Computed properties of TaNbRh2In (Cmcm)

This crystal was modelled from Ta2Rh2In (I4/mmm; itself a constructed crystal) by replacing 50% of the Ta by Nb in an ordered pattern.

Our DFT code relaxed the cell in r2SCAN, with our DFT code's soft PAW datasets, plane waves to 500 eV, Gaussian smearing of 0.1 eV. A copy was also relaxed with the hybrid HSE06 (our DFT code), PBEsol (our DFT code) and the machine-learned potential PET-OMat-S.

Computing times, on virtual CPUs of a shared AMD EPYC server
Method | k-points | One run
r2SCAN (our DFT code) | 7×7×7 | 1.9 min on 1 CPU
r2SCAN (VASP) | 7×7×7 | not given
PBEsol (our DFT code) | 7×7×7 | 60 s on 1 CPU
r2SCAN+rVV10 (VASP) | 7×7×7 | not given
HSE06 (our DFT code) | 7×7×7 | 42 s on 12 CPUs
PET-OMat-S | n/a | under 1 s on 1 CPU
One run is the wall time to compute the 10-atom cell from scratch, at fixed geometry with those k-points, plus any analysis of its bands, orbitals and charges, which differs between methods.

HSE06 tends to make a metal's bands too wide and its moments too large, so a GGA is often nearer to measurement. The density of states is a broadened average over interpolated bands, and can be 20% or more from the value at the Fermi level itself.

data_TaNbRh2In
_symmetry_space_group_name_H-M 'Cmcm'
_symmetry_Int_Tables_number 63
_cell_length_a 4.489
_cell_length_b 16.789
_cell_length_c 4.489
_cell_angle_alpha 90
_cell_angle_beta 90
_cell_angle_gamma 90
loop_
_atom_site_label
_atom_site_fract_x
_atom_site_fract_y
_atom_site_fract_z
Rh1 0 0.1396 0.25
Rh2 0 0.3609 0.25
In1 0 0.2493 0.75
Nb1 0 0.0528 0.75
Ta1 0 0.5547 0.25

Property | r2SCAN | HSE06 | PBEsol | PET-OMat-S
Formation energy (eV/atom) | −0.441 | −0.569 | −0.381 | −0.389
Volume per atom (Å³) | 16.92 | 16.82 | 16.57 | 17.25
Bulk modulus (GPa) | n/a | 179 | n/a | 144
Density of states within 0.4 eV of E_F (states/eV per atom) | 0.72 | 0.44 | 0.78 | n/a
Shear modulus (GPa) | n/a | 60 | n/a | 37
Debye temperature from elasticity (K) | n/a | 295 | n/a | 235

It has no band gap in r2SCAN. It has none in HSE06 either.

At 0 K, r2SCAN finds no imaginary vibration at the zone centre.